Relaxed structures: amorphous Si20S46Te34

A learned potential made each cell by melting and quenching, and DFT then relaxed it at 0 K.

A cell of the glass, with its volume free (46 S, 20 Si and 34 Te atoms), relaxed in r2SCAN+rVV10:
100
Lattice="14.6365 0 0 0 14.6365 0 0 0 14.6365" pbc="T T T"
S 2.765 8.282 0.213
S 13.004 8.459 0.246
S 3.28 3.1 0.614
Te 13.523 12.659 0.637
S 5.962 1.037 0.665
S 2.629 14.563 0.664
Te 9.823 6.902 0.791
S 8.213 13.163 0.909
Te 10.534 9.995 1.194
Te 0.307 10.333 1.169
Te 12.552 1.631 1.273
Si 3.723 9.868 1.31
S 14.382 5.416 1.422
Si 4.035 1.309 1.539
Te 6.589 7.914 1.672
Si 13.169 7.158 1.849
Te 8.055 10.939 1.983
Si 6.771 14.225 2.028
S 2.425 11.245 2.218
Te 6.076 5.294 2.537
Te 10.069 1.934 2.572
S 11.26 6.515 2.659
S 4.886 9.143 2.916
S 5.279 13.019 2.991
Te 14.279 1.52 3.344
Si 0.228 5.786 3.46
S 14.258 7.829 3.59
S 3.929 1.467 3.666
Te 14.571 13.409 3.721
S 7.425 0.62 3.765
S 2.297 5.418 3.789
Te 8.18 4.472 4.049
Te 12.048 12.417 4.05
Si 5.456 0.047 4.379
S 13.428 4.634 4.613
Te 10.989 2.175 5.238
S 7.865 8.195 5.189
S 2.816 11.86 5.776
Si 2.355 4.973 5.897
S 1.454 3.051 6.28
S 6.317 11.144 6.253
S 5.414 14.549 6.425
Te 4.999 2.777 6.52
Si 14.449 4.407 6.463
S 4.313 8.617 6.462
Si 6.416 9.021 6.508
S 4.325 5.201 6.563
Te 7.716 4.582 6.845
Si 4.308 10.731 6.778
Te 11.752 12.589 6.799
Te 9.122 13.241 6.82
Te 8.995 1.482 6.909
S 0.898 6.182 6.917
Si 8.877 7.868 7.068
S 10.496 9.256 7.195
S 9.741 5.972 7.276
S 13.908 0.783 7.738
Si 2.469 12.515 7.78
S 12.895 3.952 7.851
S 0.414 12.21 8.295
S 2.646 14.58 8.275
S 7.229 8.354 8.357
S 3.883 11.298 8.799
S 1.221 8.999 8.926
Si 0.63 14.239 8.858
S 5.121 2.376 9.001
S 12.682 7.073 8.967
Si 13.72 2.423 9.076
Si 11.262 8.698 9.117
S 12.661 10.207 9.723
Si 13.975 8.508 9.818
S 0.948 3.021 9.979
Te 8.503 11.749 9.96
Te 10.414 13.794 10.149
Te 4.899 4.426 10.157
Te 10.451 3.519 10.308
S 9.734 8.397 10.491
S 12.285 1.919 10.589
Te 7.398 5.45 10.82
Si 1.824 8.864 10.965
Te 6.188 13.468 10.959
S 0.223 14.353 10.957
Te 7.486 1.131 11.245
Te 4.108 7.863 11.336
Si 1.143 1.559 11.523
S 0.068 7.887 11.722
S 3.186 1.375 12.071
S 2.123 10.661 12.099
Te 11.038 5.199 12.341
Te 8.289 11.11 12.663
Te 12.826 11.765 12.758
Te 10.542 9.502 12.865
Te 10.728 13.874 12.874
Si 3.506 9.448 13.213
S 8.735 0.995 13.265
S 0.339 2.069 13.439
Te 7.038 5.169 13.548
Si 2.342 1.619 14.041
S 4.85 10.696 14.274
Te 9.544 4.115 14.446

A cell of the glass, with its volume free (46 S, 20 Si and 34 Te atoms), relaxed in r2SCAN+rVV10:
100
Lattice="14.4904 0 0 0 14.4904 0 0 0 14.4904" pbc="T T T"
Te 12.592 5.723 0.103
Te 2.662 3.743 0.159
Te 2.249 7.717 0.254
Te 13.522 2.64 0.813
Te 5.168 0.022 0.868
Te 5.308 2.844 1.261
Te 5.601 8.779 1.535
Te 8.936 5.735 1.594
Te 6.13 11.546 1.582
Te 11.039 1.81 1.748
S 11.985 11.997 1.921
S 0.569 10.989 1.969
Te 8.382 8.356 2.108
S 12.411 8.456 2.06
Si 13.208 10.387 2.632
S 10.098 11.549 2.621
S 3.728 11.75 2.769
Te 1.77 8.555 2.868
Te 7.54 2.119 3.07
Te 5.149 5.715 3.09
Si 4.017 13.774 3.059
S 2.3 0.534 3.338
Te 2.413 5.871 3.587
Te 8.177 4.552 4.037
S 12.289 3.749 4.164
Si 12.486 8.119 4.152
Si 10.057 12.206 4.671
S 12.953 10.085 4.778
S 13.872 6.659 4.895
S 10.713 7.135 4.865
S 8.265 13.358 4.871
S 5.048 14.243 4.889
Si 3.374 1.027 5.106
S 11.839 13.298 5.061
S 6.09 10.525 5.184
Si 12.089 5.561 5.291
S 4.042 3.035 5.355
Te 4.759 6.812 5.612
S 9.888 1.718 5.719
Si 11.649 2.873 6.006
S 9.542 10.611 6.011
Si 7.683 11.657 6.026
S 7.156 7.124 6.207
Si 11.159 0.198 6.524
S 1.654 8.633 6.506
S 2.143 0.856 6.836
S 12.887 1.393 6.922
S 1.145 4.31 6.949
S 3.234 11.861 6.941
Si 2.734 2.891 7.02
Si 5.208 10.994 7.061
S 11.559 4.666 7.157
S 7.497 3.849 7.408
Si 2.721 9.982 7.785
Si 7.406 5.919 7.928
S 6.782 12.163 7.897
S 10.099 13.73 8.11
S 4.707 9.275 8.2
S 13.766 6.906 8.397
Si 1.115 7.937 8.464
S 9.183 6.689 8.843
S 3.566 3.367 8.926
Si 1.938 4.75 8.88
Te 8.966 3.032 9.19
S 2.699 6.701 9.207
S 13.121 12.207 9.443
S 6.025 6.276 9.518
S 1.414 9.814 9.471
Si 11.436 13.477 9.764
S 7.848 1.128 10.08
S 11.588 9.014 10.233
Te 3.155 13.707 10.241
Si 13.71 5.926 10.338
S 0.594 4.254 10.439
Si 7.787 7.08 10.412
S 11.804 0.94 10.501
S 11.796 5.222 10.659
S 7.694 9.167 10.832
Si 12.082 10.979 10.874
Te 14.18 0.949 11.243
S 10.374 12.246 11.154
Te 5.262 12.455 11.594
S 14.463 7.373 11.737
S 6.992 1.638 11.915
Te 4.433 9.876 11.922
Si 12.656 8.481 12.025
Te 2.788 1.094 12.271
Te 3.598 5.024 12.421
Te 8.186 5.718 12.515
S 13.166 10.482 12.643
Te 12.498 3.679 12.784
Te 8.362 9.122 13.234
Te 8.812 2.334 13.328
Te 13.7 13.743 13.342
Te 5.659 6.589 13.413
S 11.378 7.533 13.411
Te 7.883 11.739 13.718
Te 2.39 10.302 13.76
Te 10.151 0.065 14.326
Te 1.879 13.937 14.269

A cell of the glass, with its volume free (46 S, 20 Si and 34 Te atoms), relaxed in r2SCAN+rVV10:
100
Lattice="14.6002 0 0 0 14.6002 0 0 0 14.6002" pbc="T T T"
S 3.995 3.242 0.331
Te 0.248 7.774 0.353
Te 1.707 3.929 0.471
S 12.654 12.124 0.472
Te 7.145 7.257 0.632
S 2.971 14.368 0.703
Te 11.41 6.12 0.903
S 7.087 11.239 1.029
Te 2.864 8.124 1.313
Si 8.44 12.833 1.415
Si 8.872 10.188 1.671
Te 10.953 1.422 1.83
S 7.685 0.048 2.153
Te 13.416 2.585 2.443
Te 13.392 9.024 2.38
Te 6.152 5.48 2.502
Te 8.411 3.852 2.638
S 8.571 8.435 2.689
S 9.78 11.808 2.745
Te 2.098 1.821 3.535
S 5.267 9.543 3.5
S 2.351 7.635 3.637
Te 5.864 13.952 3.771
Te 2.168 4.503 3.855
Te 4.905 1.88 4.016
Te 1.867 11.362 4.056
Te 11.145 5.7 4.349
Te 13.547 7.149 4.375
Si 3.341 9.358 4.412
Te 12.46 3.347 4.91
Te 8.481 2.695 5.409
Si 5.889 8.982 5.454
S 12.068 12.12 5.567
S 10.359 8.739 5.691
S 7.016 7.194 5.775
Te 3.47 12.743 5.825
S 0.075 0.005 5.959
S 7.296 10.381 6.198
S 9.011 13.952 6.214
S 3.973 8.923 6.412
Te 2.731 5.068 6.567
Si 8.409 8.602 6.553
Te 6.422 3.675 6.772
Si 13.397 13.177 6.88
Si 10.671 12.859 6.985
Si 1.52 13.594 7.203
S 0.712 8.406 7.544
Te 2.906 2.247 7.559
Si 10.929 8.321 7.714
Te 10.492 3.089 7.871
S 0.256 11.997 7.873
Te 0.532 3.521 8.079
S 12.254 6.682 8.15
Si 8.26 13.258 8.094
S 6.181 12.942 8.216
S 11.97 14.055 8.176
S 9.565 11.579 8.293
S 8.992 8.043 8.534
S 12.133 9.885 8.519
Si 13.526 8.305 8.707
S 2.34 0.024 8.828
Te 7.946 4.155 9.219
S 5.899 9.403 9.397
Si 1.545 8.677 9.487
S 8.563 14.519 9.799
S 2.544 10.515 9.879
Te 14.142 1.585 9.966
S 6.078 5.729 10.013
S 3.091 7.306 9.965
Si 6.524 13.977 10.07
S 5.229 1.034 10.242
Te 11.727 2.761 10.364
Si 4.081 9.149 10.432
S 14.379 8.414 10.652
Si 6.621 9.551 11.402
S 9.042 5.012 11.512
Si 7.23 6.16 11.729
S 7.681 11.378 11.723
S 6.12 12.741 11.774
Te 6.436 2.253 11.944
S 11.378 11.623 11.939
S 12.266 13.506 11.921
S 8.108 8.152 11.957
Te 13.75 4.851 12.13
S 2.594 1.141 12.396
S 4.757 9.363 12.44
Te 1.768 5.544 12.807
Te 12.174 6.951 12.99
S 0.97 12.498 13.063
S 5.997 5.758 13.381
Si 13.625 13.257 13.56
Si 1.547 14.444 13.717
S 5.941 0.832 13.841
Te 10.345 2.264 13.903
Si 10.81 11.737 14.004
Si 3.889 1.293 14.096
S 14.198 0.624 14.158
S 9.427 13.362 14.18
Te 9.182 4.799 14.478
S 10.114 9.803 14.512

A cell of the glass, with its volume free (46 S, 20 Si and 34 Te atoms), relaxed in r2SCAN+rVV10:
100
Lattice="14.355 0 0 0 14.355 0 0 0 14.355" pbc="T T T"
Te 6.295 4.405 0.091
Te 1.09 6.584 0.065
Te 7.33 0.2 0.827
Te 8.38 2.67 1.012
Te 8.454 11.283 0.956
S 12.02 11.502 0.957
Te 2.715 8.379 1.441
S 3.469 13.719 1.531
S 13.689 0.351 1.55
S 10.422 5.436 1.822
S 0.89 11.404 1.844
S 13.478 3.772 1.989
Si 13.509 12.629 2.019
Te 4.26 6.226 2.104
S 2.267 2.647 2.553
Te 6.706 7.621 2.777
Si 12.116 5.199 2.931
Si 2.459 12.433 2.895
Si 3.137 0.754 3.13
S 6.796 13.983 3.142
S 13.273 7.016 3.278
S 10.881 1.359 3.411
Si 12.871 0.531 3.506
Te 7.261 5.012 3.494
Si 0.436 3.221 3.567
Te 9.549 8.283 3.561
Te 8.133 10.757 3.582
S 3.78 10.936 3.713
S 12.837 12.819 4.032
Te 5.41 1.387 4.083
S 1.923 13.858 4.361
S 13.993 1.735 4.865
S 0.995 4.774 4.923
S 11.809 4.675 4.993
Si 13.528 5.928 5.098
Si 10.225 0.948 5.383
S 0.625 10.615 5.41
Te 4.297 4.442 5.456
Si 2.745 10.386 5.529
S 10.042 13.178 5.568
S 8.375 1.889 5.826
Te 3.257 8.013 6.122
Te 6.787 5.563 6.221
Te 9.244 7.741 6.328
Te 6.155 8.295 6.582
S 6.992 12.228 6.642
S 11.345 1.685 7.05
Te 13.627 7.327 7.184
S 3.089 11.773 7.15
S 0.009 13.617 7.195
Si 0.925 11.665 7.289
Si 8.877 12.858 7.323
S 3.039 0.97 7.366
S 3.271 4.527 7.649
Si 9.333 1.752 7.761
S 5.967 2.206 8.014
S 10.006 11.181 8.102
Si 1.145 0.706 8.298
S 0.055 2.551 8.396
Si 3.918 2.654 8.393
Te 11.983 5.433 8.435
Te 6.062 10.941 8.641
S 8.78 0 8.849
S 0.07 10.499 8.787
S 9.053 3.427 9.01
Te 8.295 7.408 9.548
Si 6.973 3.302 9.58
Te 2.862 9.206 9.611
Te 8.561 10.363 9.824
S 6.327 5.256 9.862
Te 1.694 6.653 10.217
S 4.681 13.82 10.208
S 1.145 0.238 10.375
S 12.034 1.17 10.443
Si 14.072 1.84 10.387
S 3.542 2.846 10.472
Te 10.865 6.799 10.485
Te 1.531 11.326 10.888
Te 5.2 8.913 11.011
Si 4.879 1.349 11.198
S 6.886 2.074 11.342
S 0.304 2.985 12.046
S 11.842 10.504 11.95
Si 4.504 13.146 12.244
Si 11.965 0.453 12.438
Te 13.195 4.96 12.514
Te 3.004 6.008 12.456
S 6.485 12.291 12.49
Te 7.595 6.097 12.669
Te 13.591 8.962 12.745
S 10.371 13.405 12.715
S 11.143 3.644 12.787
S 3.069 11.794 12.914
S 13.622 13.513 12.902
S 4.291 0.756 13.141
Si 12.024 12.144 13.257
Te 9.289 8.114 13.794
Te 6.204 10.31 13.85
S 11.678 2.03 13.895
Te 11.88 7.264 14.33

A cell of the glass, with its volume free (46 S, 20 Si and 34 Te atoms), relaxed in r2SCAN+rVV10:
100
Lattice="14.7324 0 0 0 14.7324 0 0 0 14.7324" pbc="T T T"
S 4.274 13.34 0.156
Te 9.778 8.972 0.336
Si 14.689 11.359 0.522
S 1.249 6.081 0.555
Te 0.124 2.281 0.805
Si 3.343 5.803 0.798
S 0.108 9.249 0.756
S 12.748 12.13 0.869
Si 3.272 11.69 1.095
S 4.194 3.901 1.323
S 8.365 1.781 1.551
S 7.575 13.056 1.716
S 1.36 12.341 1.813
Si 5.453 13.21 1.927
Te 11.595 8.607 2.366
S 3.963 6.915 2.496
Si 12.247 10.998 2.641
Si 7.489 0.219 2.718
S 13.189 4.69 2.739
S 7.057 5.49 2.777
S 4.583 11.457 2.769
Si 4.956 5.069 2.946
S 5.39 0.306 3.045
S 11.732 1.312 2.96
Si 9.679 1.853 3.23
S 10.883 12.249 3.712
Si 11.996 3.251 3.788
S 9.955 3.84 3.917
S 8.208 9.238 3.95
S 13.808 10.849 4.088
S 8.662 0.449 4.48
S 1.762 8.641 4.649
S 4.416 3.92 4.669
Si 13.871 5.039 4.75
Si 7.316 6.211 4.773
S 8.98 7.532 4.891
S 1.233 5.135 5.101
Si 12.507 12.175 5.123
S 6.967 10.223 5.208
S 13.339 7.011 5.397
S 3.318 13.311 5.467
S 5.531 7.076 5.613
S 13.407 14.036 5.637
S 12.972 3.346 5.674
Si 0.727 7.115 5.7
S 7.533 4.577 6.129
Si 5.435 5.021 6.215
Si 1.937 9.426 6.627
S 1.722 1.417 6.683
Te 8.351 11.259 6.946
Si 3.246 0.04 7.042
S 0.789 11.169 7.001
S 3.868 10.197 7.1
S 11.906 11.528 7.055
Si 2.742 12.034 7.066
S 10.685 0.116 7.445
S 5.026 1.164 7.352
Te 6.632 13.969 7.388
Si 12.398 13.589 7.471
S 1.247 7.705 7.7
S 10.368 3.801 8.25
Te 4.301 4.564 8.426
Te 9.673 7.979 8.445
S 2.906 13.379 8.684
Te 13.829 4.936 8.842
Te 7.294 9.771 9.074
Te 1.744 2.058 9.172
S 13.6 13.682 9.216
Te 13.788 2.194 9.356
Te 8.521 2.99 9.439
S 8.258 6.147 9.426
Te 4.394 7.091 9.424
Te 10.121 0.363 9.877
Te 7.552 13.662 9.928
Te 11.491 5.22 10.134
Te 11.74 12.675 10.563
Te 5.453 11.411 10.734
Te 10.355 9.227 10.816
Te 6.703 7.031 10.981
Te 4.564 0.815 11.327
Te 12.902 8.672 11.497
S 0.837 5.031 11.97
Te 2.627 2.739 12.133
Te 9.571 3.633 12.206
S 1.41 8.274 12.315
Te 9.439 12.185 12.821
Te 12.404 0.439 12.871
Te 12.622 6.151 12.893
Te 9.578 0.349 12.983
Te 6.937 3.76 13.125
Te 6.919 11.112 13.053
Si 1.806 6.329 13.225
S 0.63 11.541 13.228
Te 6.193 1.159 13.505
S 3.947 6.255 13.526
Te 1.242 0.789 13.622
Te 9.957 6.522 13.799
Si 1.458 9.666 13.887
Te 12.443 2.903 14.232
S 3.444 9.906 14.651

A cell of the glass, with its volume free (46 S, 20 Si and 34 Te atoms), relaxed in r2SCAN+rVV10:
100
Lattice="14.7594 0 0 0 14.7594 0 0 0 14.7594" pbc="T T T"
S 13.725 11.485 0.033
Te 9.491 9.927 0.228
Si 0.788 0.683 0.324
Te 4.032 11.017 0.321
S 8.052 1.989 0.559
S 0.32 8.317 1.041
S 2.056 2.223 1.067
Si 0.284 12.814 1.055
S 8.317 13.548 1.184
S 5.026 0.333 1.324
S 11.992 6.432 1.252
Te 5.236 8.65 1.263
Si 14.313 10.214 1.643
Si 7.129 0.463 1.736
S 14.16 14.634 1.717
S 13.324 3.195 2.028
Si 13.442 7.662 2.247
S 0.898 11.54 2.643
Si 12.542 5.035 2.781
S 10.574 0.921 2.94
S 12.72 9.554 2.885
Si 4.955 1.127 3.289
S 5.879 6.313 3.347
S 9.284 7.127 3.44
Si 11.999 2.382 3.495
S 4.491 3.2 3.521
S 4.869 9.573 3.618
S 8.787 10.484 3.685
S 7 0.812 3.839
S 13.925 6.296 3.819
S 2.467 6.947 3.984
S 11.056 4.226 4.057
Si 4.483 7.633 4.327
S 3.388 0.323 4.504
Si 7.61 6.505 4.613
S 11.772 12.745 4.643
Si 11.325 0.033 4.746
S 1.166 3.175 4.795
Si 9.278 8.755 4.835
Si 3.139 2.406 4.941
S 13.021 1.297 5.027
Te 9.296 12.382 5.127
S 7.59 4.484 5.298
S 11.09 9.174 5.814
Si 2.381 7.176 6.097
S 7.671 8.02 6.093
S 9.822 0.347 6.28
S 4.481 7.389 6.468
Te 6.262 12.089 6.453
S 1.338 8.979 6.688
Si 1.575 3.709 6.831
Te 11.905 6.995 6.777
S 3.567 2.963 6.972
S 8.801 4.407 6.989
S 1.21 5.775 7.211
Te 6.216 14.682 7.313
Te 12.631 4.037 7.54
Te 2.553 12.575 7.483
Te 8.289 11.064 8.135
Te 11.28 0.76 8.222
Te 7.229 3.307 8.497
Te 14.455 12.798 8.499
Te 0.098 2.626 8.56
Si 2.154 9.224 8.653
S 3.585 10.773 8.74
Te 10.159 7.384 8.923
Te 11.238 9.94 9.209
S 3.219 7.567 9.476
Te 4.569 14.156 9.538
Te 5.743 5.263 9.699
Te 11.739 13.297 9.715
Te 10.907 3.885 9.757
Te 7.014 9.37 9.908
S 0.622 9.342 10.176
Te 2.222 0.746 10.569
S 5.527 1.372 10.779
Si 1.621 7.602 10.885
S 0.322 5.921 10.992
Te 0.775 13.273 10.971
Te 7.947 1.386 11.115
Te 10.866 5.899 11.665
Te 12.284 10.17 11.729
Te 6.556 11.347 11.757
Te 11.151 1.704 12.157
Te 6.349 4.996 12.393
Te 3.895 10.818 12.387
S 2.669 3.852 12.666
Si 1.45 5.608 12.777
Te 10.076 11.442 12.773
S 7.882 14.314 12.753
S 2.473 7.475 12.851
Te 6.315 7.664 13.06
S 14.676 1.717 13.44
Te 11.45 3.99 13.675
Si 1.259 3.226 14.133
Te 8.937 7.449 14.056
S 11.031 0.298 14.227
Si 8.938 0.233 14.46
S 0.348 5.111 14.527
S 1.798 13.635 14.546
